Relaxed structures from a DFT study of interstitial H near the interface of amorphous HfO2 on amorphous In3GaZn2O8

They can include metastable forms and reference structures, such as a clean host or a free molecule. Learned potentials proposed many of the starting structures, and made any amorphous part.

A periodic cell (Ga10HHf40In30O160Zn20, charge +1), relaxed in r2SCAN:
261
Lattice="11 0 0 0 11 0 0 0 26.6804" pbc="T T T"
H 2.519 7.259 0.047
O 5.856 8.347 0.005
O 4.364 5.745 0.293
In 1.521 9.451 0.257
O 3.048 7.98 0.45
O 5.091 10.982 0.494
Ga 0.835 4.074 0.742
O 10.539 5.424 0.906
In 9.64 1.795 0.954
Zn 5.116 1.85 1.083
O 0.28 7.886 1.172
Zn 6.825 7.245 1.337
O 6.989 5.222 1.423
O 8.76 7.306 1.547
O 7.362 9.696 1.519
In 9.555 9.33 1.834
O 0.595 2.62 1.921
O 1.94 5.053 1.975
In 5.077 9.537 2.016
O 0.712 10.287 2.01
In 1.915 0.991 2.077
In 3.678 6.416 2.125
In 8.882 5.257 2.334
Zn 7.285 0.439 2.404
O 3.621 2.159 2.445
Ga 0.713 6.476 2.376
O 9.263 0.373 2.478
O 6.456 2.246 2.53
Zn 5.956 4.072 2.536
O 9.156 3.191 2.748
O 5.341 7.582 2.723
O 3.227 10.34 2.854
O 2.131 7.34 3.221
Zn 3.038 3.774 3.338
O 4.616 4.994 3.498
O 10.503 5.925 3.65
O 5.839 10.726 3.631
In 1.597 9.239 3.7
Zn 4.27 0.828 3.848
O 10.257 9.059 3.891
Zn 7.808 2.459 4.01
In 10.998 3.401 3.989
O 7.875 5.606 4.23
O 0.728 1.288 4.256
In 9.995 0.105 4.517
In 5.765 6.584 4.679
In 9.238 7.356 4.695
O 1.858 3.953 4.804
O 7.275 8.098 4.824
O 8.061 0.699 4.955
In 6.683 9.932 5.393
O 3.501 1.322 5.48
O 9.775 3.652 5.63
O 7.039 3.102 5.687
O 3.831 6.917 5.656
O 1.863 9.281 5.747
Ga 8.071 4.66 5.87
In 1.55 1.188 6.244
In 2.61 5.273 6.242
O 6.316 5.525 6.377
O 4.764 9.7 6.355
O 10.694 0.045 6.516
Ga 3.368 8.466 6.537
O 9.885 7.958 6.562
Ga 4.26 0.405 6.912
Zn 5.493 3.587 6.895
In 7.635 1.443 6.973
Zn 0.335 9.17 6.979
O 7.511 10.365 7.238
O 5.57 1.565 7.414
O 8.828 5.33 7.439
O 3.822 4.241 7.516
O 0.998 5.55 7.462
In 10.573 3.987 7.671
O 2.727 0.299 7.893
O 0.859 2.279 7.923
Ga 9.14 7.067 7.953
O 9.089 2.334 8.087
Zn 6.353 6.069 8.192
O 2.839 8.092 8.264
In 10.315 0.575 8.564
O 6.333 4.083 8.803
O 7.529 7.565 8.752
O 0.496 9.76 8.857
Zn 1.461 6.727 8.978
In 7.029 9.683 9.12
O 10.413 7.027 9.29
Zn 5.419 1.313 9.434
Zn 2.125 1.952 9.366
In 2.634 9.802 9.522
In 4.31 4.463 9.579
O 4.974 10.38 9.592
O 7.291 1.202 9.702
O 9.058 10.032 9.742
In 8.015 3.361 9.76
O 10.042 4.25 9.798
O 5.267 6.432 9.833
O 3.986 2.442 9.886
O 2.638 5.652 10.234
Ga 10.512 8.801 10.262
O 10.438 1.209 10.514
O 2.311 0.461 10.736
O 1.338 8.024 10.709
Ga 9.796 5.912 10.784
In 7.003 7.066 11.018
In 3.747 7.205 11.103
O 1.653 2.969 11.193
O 7.999 5.26 11.166
O 6.645 9.097 11.185
In 8.539 0.57 11.258
O 9.161 7.663 11.336
In 10.605 3.04 11.589
O 3.539 9.165 11.598
Ga 5.145 10.133 11.57
O 8.494 2.695 11.77
Zn 0.766 0.389 11.85
In 3.557 1.925 11.934
O 4.056 4.085 12.078
In 2.025 4.799 12.113
O 10.803 9.698 12.079
O 5.432 0.898 12.227
O 10.864 5.246 12.181
O 5.381 6.775 12.541
In 1.339 8.355 12.792
Zn 8.047 4.216 12.901
O 10.808 1.513 13.149
In 9.125 8.801 13.104
O 8.073 10.707 13.05
O 2.579 6.601 13.197
Ga 4.981 5.112 13.256
O 2.598 0.997 13.568
O 5.2 9.862 13.677
O 6.392 4.103 13.794
O 10.705 7.512 13.88
O 1.221 3.937 13.961
Zn 5.862 8.055 13.987
O 7.713 7.697 14.062
Hf 6.353 0.431 14.214
Zn 3.372 10.37 14.334
O 9.188 4.606 14.413
Hf 10.967 5.598 14.38
Zn 9.762 0.725 14.667
Hf 1.169 2.038 14.685
O 2.229 8.776 14.687
O 4.304 5.3 14.992
O 5.186 1.939 15.085
Hf 3.132 6.991 15.344
O 8.065 0.453 15.398
O 0.465 10.951 15.377
Zn 8.273 6.714 15.562
O 10.418 2.434 15.662
O 4.886 7.984 15.673
Hf 5.804 3.906 15.762
O 1.48 5.922 15.841
O 2.449 2.386 16.224
O 5.843 10.772 16.178
O 9.988 5.964 16.261
O 3.102 10.726 16.29
O 7.467 2.817 16.379
Hf 9.24 3.871 16.424
O 6.928 5.463 16.382
Hf 1.347 9.748 16.656
Hf 4.323 1.216 16.835
O 7.629 7.954 17.042
Hf 5.803 8.947 17.199
Hf 7.773 0.93 17.317
O 4.644 3.422 17.344
O 2.505 7.835 17.305
O 10.794 8.301 17.365
O 0.122 4.12 17.593
Hf 0.63 6.429 17.652
O 9.469 10.694 17.652
Hf 2.004 3.324 17.906
O 9.228 2.088 18.246
O 8.608 4.658 18.215
O 5.922 1.283 18.306
Hf 7.055 6.029 18.347
Hf 9.031 8.819 18.319
O 5.291 7.395 18.424
O 4.479 9.908 18.533
O 7.216 10.04 18.524
O 1.277 10.68 18.47
O 3.344 1.89 18.669
O 2.17 5.19 18.719
O 0.877 2.145 19.127
Hf 10.468 0.571 19.223
Hf 3.568 8.152 19.325
Hf 5.22 3.003 19.418
Hf 10.034 3.685 19.424
O 5.965 4.825 19.365
O 10.662 5.882 19.504
O 8.325 7.204 19.49
O 1.454 7.726 19.741
O 10.005 9.49 19.981
Hf 5.895 10.718 20.032
Hf 2.482 0.675 20.075
O 6.808 2.42 20.487
Hf 1.511 5.784 20.629
O 3.603 6.594 20.635
O 4.498 1.048 20.718
O 9.799 1.953 20.705
O 8.702 4.514 20.731
O 2.702 9.704 20.728
O 5.092 9.063 20.929
O 0.617 0.189 21.006
O 0.468 4 21.042
O 4.249 3.687 21.112
Hf 9.284 6.358 21.12
Hf 0.676 9.081 21.18
O 7.323 10.672 21.398
O 2.277 1.925 21.711
O 0.085 6.986 21.89
Hf 7.488 3.456 21.965
Hf 0.294 2.15 22.07
O 8.009 7.609 22.105
Hf 4.395 5.481 22.157
O 6.412 5.184 22.369
O 2.257 5.645 22.527
Hf 4.129 2.156 22.625
Hf 3.881 9.153 22.559
Hf 8.124 9.52 22.695
O 1.928 8.586 22.836
O 10.15 9.396 22.784
O 4.167 0.052 23.098
O 8.88 5.364 23.085
O 6.179 2.363 23.24
O 4.751 7.344 23.25
O 8.898 2.6 23.269
O 4.032 4.067 23.606
O 0.56 0.67 23.73
O 0.438 3.245 23.818
Hf 7.285 6.549 23.778
Hf 1.324 6.867 23.792
O 7.169 8.618 24.316
O 8.569 10.91 24.256
O 3.192 1.849 24.543
Hf 9.738 4.193 24.533
Hf 7.514 1.718 24.663
Hf 10.452 10.239 24.655
O 3.796 9.213 24.819
O 6.118 0.206 24.907
O 10.923 5.909 24.909
O 5.783 5.775 24.975
O 2.786 6.316 25.057
Hf 4.125 0.132 25.238
O 0.519 8.501 25.241
Hf 1.177 1.877 25.267
Hf 4.533 7.37 25.442
O 8.053 3.509 25.484
O 8.386 6.274 25.498
Hf 3.855 4.296 25.576
Hf 7.223 9.926 26.114
O 10.89 0.483 26.228
O 10.598 3.085 26.206
O 9.221 9.161 26.234
O 5.281 3.106 26.323
O 2.159 3.518 26.267
Zn 6.729 4.625 26.299
Hf 9.993 7.126 26.338
O 2.418 0.353 26.528
O 7.936 0.954 26.622

A periodic cell (Ga10HHf40In30O160Zn20, charge -1), relaxed in r2SCAN:
261
Lattice="11 0 0 0 11 0 0 0 26.6804" pbc="T T T"
O 4.245 5.7 0.313
In 1.722 9.187 0.298
O 4.997 0.067 0.515
Ga 0.989 4.122 0.674
O 3.49 8.219 0.71
In 9.654 1.885 0.981
O 10.508 5.394 0.955
Zn 5.001 1.925 1.093
O 0.383 7.793 1.169
O 6.984 5.29 1.394
Zn 6.895 7.362 1.403
O 7.414 9.692 1.465
O 8.83 7.359 1.607
In 1.933 1.027 1.769
In 9.611 9.418 1.789
O 0.549 2.648 1.931
In 4.883 9.5 1.91
O 0.69 10.278 1.874
O 1.945 5.008 2.148
In 3.633 6.488 2.135
Zn 7.202 0.456 2.237
In 8.867 5.267 2.329
Ga 0.717 6.434 2.434
O 9.212 0.432 2.483
O 3.571 2.156 2.492
O 6.417 2.287 2.486
Zn 5.918 4.13 2.462
O 5.378 7.594 2.746
O 9.102 3.212 2.78
O 3.12 10.419 2.83
O 2.093 7.386 3.282
Zn 3.024 3.768 3.399
O 4.6 5.014 3.498
O 5.773 10.699 3.522
O 10.485 5.927 3.699
In 1.526 9.315 3.662
Zn 4.197 0.802 3.819
O 10.25 9.118 3.883
Zn 7.715 2.436 3.966
In 10.989 3.402 3.96
O 7.86 5.63 4.229
O 0.641 1.316 4.299
In 9.928 0.154 4.513
In 5.766 6.581 4.657
In 9.226 7.399 4.653
O 1.841 3.876 4.903
O 7.269 8.102 4.896
O 7.981 0.7 4.954
In 6.62 9.959 5.307
O 3.483 1.339 5.475
O 9.784 3.683 5.636
O 7.038 3.108 5.686
O 3.826 6.914 5.673
O 1.837 9.311 5.729
Ga 8.082 4.663 5.845
In 1.519 1.255 6.216
In 2.6 5.279 6.239
O 4.726 9.721 6.327
O 6.303 5.519 6.371
O 10.645 0.064 6.528
O 9.891 7.955 6.546
Ga 3.333 8.48 6.498
Ga 4.232 0.424 6.892
Zn 5.488 3.607 6.869
In 7.612 1.437 6.961
Zn 0.311 9.204 6.95
O 7.434 10.362 7.206
O 5.545 1.582 7.413
O 3.815 4.241 7.518
O 8.8 5.332 7.451
O 1 5.556 7.484
In 10.561 4.001 7.655
O 2.709 0.337 7.898
O 0.836 2.29 7.94
Ga 9.14 7.072 7.93
O 9.062 2.338 8.086
Zn 6.365 6.072 8.175
O 2.835 8.11 8.247
In 10.312 0.593 8.558
O 6.329 4.09 8.811
O 7.533 7.567 8.755
O 0.489 9.767 8.854
Zn 1.466 6.746 8.971
In 7.015 9.684 9.094
Zn 2.135 1.945 9.347
O 10.402 7.034 9.285
Zn 5.404 1.313 9.413
In 2.63 9.812 9.499
In 4.312 4.471 9.563
O 4.954 10.382 9.599
O 7.272 1.201 9.71
O 9.045 10.034 9.733
In 8.011 3.36 9.753
O 10.038 4.248 9.798
O 5.271 6.443 9.828
O 3.984 2.451 9.893
O 2.648 5.657 10.233
Ga 10.507 8.806 10.246
O 10.426 1.206 10.518
O 2.313 0.458 10.738
O 1.341 8.025 10.697
Ga 9.797 5.913 10.775
In 7.01 7.072 11.002
In 3.757 7.208 11.104
O 1.651 2.966 11.191
O 8.001 5.264 11.172
O 6.639 9.102 11.17
In 8.524 0.563 11.25
O 9.162 7.665 11.336
In 10.602 3.038 11.588
O 3.538 9.163 11.615
Ga 5.143 10.136 11.569
Zn 0.762 0.391 11.841
O 8.491 2.693 11.77
In 3.56 1.926 11.931
O 4.059 4.083 12.091
In 2.03 4.796 12.104
O 10.809 9.696 12.069
O 5.433 0.896 12.237
O 10.87 5.248 12.174
O 5.395 6.773 12.544
In 1.359 8.362 12.777
Zn 8.053 4.218 12.904
O 8.078 10.701 13.049
In 9.141 8.8 13.104
O 10.82 1.509 13.153
O 2.584 6.595 13.184
Ga 4.987 5.111 13.266
O 2.615 1 13.569
O 5.221 9.861 13.684
O 6.401 4.105 13.802
O 10.725 7.517 13.872
O 1.229 3.929 13.955
Zn 5.878 8.051 13.991
O 7.731 7.701 14.071
Hf 6.369 0.431 14.224
Zn 3.392 10.377 14.337
O 9.213 4.592 14.407
Hf 10.985 5.6 14.374
Zn 9.789 0.711 14.683
Hf 1.188 2.034 14.689
O 2.256 8.78 14.664
O 4.319 5.304 15.002
O 5.208 1.939 15.098
Hf 3.142 7.001 15.346
O 8.086 0.454 15.402
O 0.492 10.937 15.376
Zn 8.297 6.723 15.574
O 10.44 2.42 15.669
O 4.905 7.983 15.678
Hf 5.82 3.908 15.78
O 1.497 5.911 15.826
O 2.47 2.379 16.223
O 10.012 5.965 16.248
O 5.869 10.775 16.186
O 3.129 10.728 16.29
O 7.491 2.821 16.379
Hf 9.271 3.87 16.426
O 6.946 5.47 16.38
Hf 1.381 9.74 16.674
Hf 4.353 1.215 16.858
O 7.655 7.96 17.045
Hf 5.822 8.947 17.207
Hf 7.799 0.933 17.328
O 4.653 3.415 17.349
O 2.5 7.831 17.26
O 10.811 8.3 17.374
O 0.158 4.122 17.584
Hf 0.67 6.433 17.655
O 9.492 10.7 17.659
Hf 2.04 3.326 17.906
O 9.249 2.095 18.249
O 8.645 4.666 18.201
O 5.958 1.295 18.327
Hf 7.092 6.028 18.35
Hf 9.055 8.822 18.335
O 5.325 7.394 18.433
O 4.508 9.913 18.524
O 7.239 10.042 18.525
O 1.302 10.681 18.468
O 3.372 1.888 18.678
O 2.217 5.192 18.712
O 0.905 2.149 19.112
Hf 10.502 0.577 19.228
O 5.989 4.819 19.33
Hf 10.067 3.688 19.432
Hf 3.646 8.147 19.411
Hf 5.244 3.011 19.475
O 10.701 5.882 19.492
O 8.365 7.199 19.485
O 1.522 7.726 19.732
O 10.029 9.497 19.993
Hf 5.919 10.716 20.043
Hf 2.52 0.68 20.096
O 6.837 2.46 20.525
Hf 1.551 5.78 20.634
O 4.535 1.058 20.723
O 9.843 1.949 20.706
O 8.712 4.51 20.709
O 3.646 6.587 20.709
O 2.743 9.717 20.728
O 5.109 9.038 20.891
O 0.653 0.19 20.998
O 0.49 4 21.032
Hf 9.313 6.347 21.135
O 4.307 3.71 21.19
Hf 0.727 9.083 21.183
O 7.352 10.661 21.389
O 2.312 1.932 21.711
O 0.122 6.997 21.858
Hf 7.517 3.498 22.021
Hf 0.33 2.14 22.095
O 8.053 7.612 22.08
Hf 4.375 5.489 22.328
O 6.405 5.175 22.428
O 2.229 5.608 22.529
Hf 3.947 9.117 22.599
Hf 4.169 2.152 22.677
Hf 8.229 9.52 22.665
O 1.984 8.585 22.814
O 10.242 9.377 22.794
O 4.266 0.018 23.083
O 8.872 5.34 23.061
O 4.889 7.367 23.234
O 6.213 2.362 23.271
O 8.947 2.607 23.284
O 0.588 0.634 23.696
O 3.99 4.043 23.737
O 0.497 3.246 23.83
Hf 7.288 6.585 23.807
Hf 1.332 6.893 23.795
O 7.309 8.644 24.271
O 8.642 10.904 24.252
O 3.183 1.767 24.488
Hf 9.75 4.208 24.561
Hf 7.565 1.692 24.684
Hf 10.53 10.218 24.698
O 3.836 9.173 24.81
O 6.165 0.19 24.942
O 10.922 5.926 24.862
O 2.865 6.377 24.909
O 5.832 5.866 25.039
Hf 4.138 0.095 25.239
O 0.593 8.469 25.248
Hf 1.156 1.84 25.268
O 8.055 3.512 25.491
O 8.449 6.262 25.481
Hf 4.513 7.347 25.595
Hf 3.595 4.242 25.719
Hf 7.319 9.887 26.072
O 10.814 0.569 26.193
O 10.664 3.147 26.184
O 9.31 9.137 26.228
Zn 6.664 4.606 26.286
H 1.726 5.064 26.251
O 2.35 0.132 26.389
O 5.198 3.2 26.366
Hf 10.05 7.08 26.372
O 7.964 0.983 26.64
O 6.038 8.335 26.583
O 2.367 2.852 26.652

A periodic cell (Ga10HHf40In30O160Zn20, charge -1), relaxed in r2SCAN:
261
Lattice="11 0 0 0 11 0 0 0 26.6804" pbc="T T T"
O 4.399 5.715 0.302
In 1.675 9.216 0.316
O 4.907 0.033 0.543
O 3.48 8.286 0.712
Ga 0.736 3.926 0.81
In 9.617 1.702 0.895
O 10.531 5.381 0.926
Zn 5.025 1.86 1.123
O 0.76 2.059 1.129
H 1.977 6.043 1.069
O 0.248 7.862 1.196
O 6.99 5.202 1.418
Zn 6.852 7.276 1.362
O 7.403 9.652 1.436
O 8.775 7.284 1.568
In 9.616 9.304 1.816
In 4.901 9.472 1.933
In 3.625 6.491 2.042
O 0.776 10.157 2.043
Zn 7.238 0.403 2.239
In 1.888 0.896 2.329
In 8.869 5.236 2.327
Ga 0.776 6.316 2.277
Zn 5.849 4.071 2.439
O 9.247 0.337 2.464
O 6.481 2.254 2.511
O 3.609 2.11 2.558
O 1.358 4.327 2.58
O 5.372 7.546 2.746
O 9.315 3.177 2.759
O 3.196 10.289 3.084
O 2.096 7.123 3.374
O 4.511 4.981 3.45
O 5.878 10.642 3.546
Zn 3.025 3.679 3.569
O 10.481 5.988 3.653
In 1.579 9.056 3.763
Zn 4.372 0.774 3.86
Zn 7.846 2.433 3.929
O 10.272 9.105 3.943
O 0.711 1.492 4.145
In 0.027 3.706 4.093
O 7.861 5.598 4.22
In 10.058 0.188 4.465
In 5.762 6.547 4.641
In 9.243 7.39 4.682
O 8.103 0.696 4.945
O 7.271 8.052 4.945
O 1.92 3.731 5.217
O 3.581 1.391 5.449
In 6.708 9.939 5.351
O 7.082 3.086 5.643
O 9.796 3.756 5.715
O 3.909 6.9 5.792
O 1.892 9.104 5.828
Ga 8.057 4.675 5.859
In 1.617 1.606 6.162
In 2.675 5.3 6.381
O 6.28 5.458 6.357
O 4.779 9.744 6.378
O 10.842 0.209 6.458
O 9.887 8.048 6.557
Ga 3.439 8.463 6.631
Ga 4.265 0.457 6.889
In 7.677 1.457 6.929
Zn 5.515 3.573 6.903
Zn 0.329 9.289 6.936
O 7.519 10.389 7.219
O 5.608 1.58 7.422
O 8.767 5.427 7.445
O 1.002 5.652 7.502
O 3.848 4.192 7.615
In 10.546 4.101 7.724
O 2.718 0.468 7.849
Ga 9.119 7.177 7.933
O 0.859 2.417 7.972
O 9.091 2.358 8.098
Zn 6.478 6.047 8.154
In 10.417 0.671 8.535
O 3.017 8.14 8.45
O 7.517 7.641 8.746
O 6.387 4.063 8.815
O 0.543 9.805 8.849
Zn 1.391 6.766 9.037
In 7.055 9.761 9.121
O 10.362 7.078 9.289
Zn 5.447 1.349 9.432
Zn 2.145 2.102 9.389
In 2.657 10.011 9.442
In 4.398 4.468 9.646
O 4.935 10.432 9.592
O 7.305 1.165 9.745
O 9.106 10.072 9.731
In 8.043 3.344 9.788
O 10.031 4.299 9.82
O 5.362 6.413 9.765
O 4.026 2.463 9.934
O 2.696 5.695 10.207
Ga 10.521 8.842 10.268
O 10.473 1.276 10.508
In 3.779 7.418 10.636
O 2.302 0.563 10.742
O 1.276 7.96 10.731
Ga 9.776 5.965 10.802
In 6.998 7.111 11.055
O 6.589 9.131 11.143
O 1.669 3.059 11.189
O 7.989 5.3 11.186
In 8.612 0.585 11.273
O 9.141 7.714 11.349
In 10.632 3.095 11.649
O 3.481 9.199 11.566
Ga 5.107 10.172 11.582
O 8.517 2.721 11.791
Zn 0.777 0.416 11.867
In 3.562 1.979 11.973
O 4.067 4.128 12.079
In 2.053 4.894 12.087
O 10.825 9.723 12.073
O 5.42 0.93 12.241
O 10.873 5.298 12.172
O 5.252 6.854 12.46
In 1.365 8.364 12.791
Zn 8.086 4.267 12.921
O 8.063 10.701 13.034
In 9.132 8.82 13.133
O 10.788 1.514 13.155
Ga 4.991 5.194 13.226
O 2.26 6.512 13.436
O 2.582 1.005 13.562
O 5.177 9.879 13.648
O 6.403 4.179 13.762
O 1.2 3.914 13.927
O 10.684 7.587 13.927
O 7.669 7.668 13.995
Zn 5.812 8.058 13.954
Hf 6.35 0.437 14.215
O 9.264 4.646 14.395
Hf 0.068 5.667 14.391
Zn 3.368 10.393 14.361
Zn 9.769 0.72 14.707
Hf 1.161 2.053 14.694
O 2.251 8.793 14.692
O 4.321 5.335 14.971
O 5.2 1.962 15.056
O 8.06 0.433 15.399
Hf 3.107 6.987 15.385
O 0.468 10.945 15.373
Zn 8.295 6.733 15.521
O 10.412 2.423 15.677
Hf 5.823 3.923 15.736
O 4.878 7.995 15.658
O 1.513 5.853 15.944
O 5.813 10.777 16.148
O 2.456 2.416 16.209
O 7.492 2.826 16.337
O 10.018 5.998 16.256
O 3.089 10.764 16.3
Hf 9.263 3.91 16.406
O 6.962 5.469 16.352
Hf 1.349 9.754 16.673
Hf 4.33 1.248 16.829
O 7.635 7.967 17.005
Hf 5.799 8.949 17.186
Hf 7.783 0.947 17.323
O 4.673 3.424 17.315
O 2.5 7.855 17.303
O 10.798 8.315 17.372
O 0.106 4.107 17.597
O 9.475 10.704 17.645
Hf 0.632 6.445 17.706
Hf 1.984 3.329 17.906
O 8.614 4.654 18.194
O 5.924 1.29 18.289
O 9.206 2.077 18.277
Hf 7.074 6.027 18.328
Hf 9.024 8.827 18.308
O 5.301 7.395 18.408
O 4.487 9.902 18.517
O 7.213 10.048 18.5
O 1.277 10.68 18.474
O 3.344 1.901 18.662
O 2.174 5.166 18.742
O 0.873 2.137 19.115
Hf 10.465 0.562 19.246
O 5.967 4.83 19.329
Hf 5.219 3.014 19.429
Hf 10.034 3.664 19.442
Hf 3.585 8.148 19.353
O 10.661 5.849 19.508
O 8.348 7.194 19.457
O 1.455 7.692 19.712
O 9.998 9.489 19.971
Hf 5.883 10.714 20.028
Hf 2.481 0.682 20.089
O 6.807 2.422 20.472
O 3.605 6.585 20.644
O 4.489 1.034 20.716
O 9.818 1.929 20.718
O 8.672 4.49 20.702
Hf 1.507 5.751 20.659
O 2.699 9.694 20.705
O 5.079 9.055 20.909
O 0.625 0.166 21.014
O 4.254 3.679 21.118
O 0.451 3.984 21.064
Hf 9.28 6.327 21.131
Hf 0.688 9.055 21.168
O 7.324 10.657 21.371
O 2.265 1.926 21.72
O 0.092 6.958 21.872
Hf 7.482 3.439 21.979
O 7.995 7.583 22.053
Hf 0.283 2.109 22.152
Hf 4.394 5.487 22.194
O 6.401 5.153 22.366
O 2.258 5.615 22.537
Hf 3.885 9.124 22.584
Hf 8.176 9.493 22.639
Hf 4.103 2.153 22.666
O 10.191 9.361 22.735
O 1.939 8.548 22.806
O 8.855 5.351 23.042
O 4.104 0.048 23.106
O 6.165 2.289 23.202
O 8.915 2.55 23.223
O 4.786 7.334 23.224
O 4.042 4.049 23.609
O 0.604 0.655 23.768
Hf 7.261 6.538 23.779
Hf 1.339 6.842 23.832
O 0.419 3.201 23.869
O 7.235 8.595 24.234
O 8.598 10.85 24.225
Hf 9.705 4.16 24.512
Hf 7.505 1.637 24.629
O 3.209 1.888 24.637
Hf 10.53 10.178 24.637
O 3.809 9.157 24.783
O 6.107 0.136 24.927
O 10.908 5.877 24.873
O 5.759 5.784 24.965
O 2.811 6.295 25.042
Hf 4.07 0.099 25.246
O 0.581 8.426 25.242
O 7.909 3.503 25.32
Hf 1.128 1.829 25.458
O 8.396 6.232 25.48
Hf 4.498 7.362 25.545
Hf 3.797 4.294 25.578
Hf 7.304 9.837 26.035
O 10.666 0.455 26.136
O 10.401 3.153 26.187
O 2.059 3.656 26.242
O 9.261 9.066 26.167
O 2.263 0.117 26.278
Zn 6.691 4.616 26.286
Hf 10.015 7.073 26.329
O 5.21 3.155 26.429
O 7.87 0.944 26.61
O 6.026 8.275 26.563
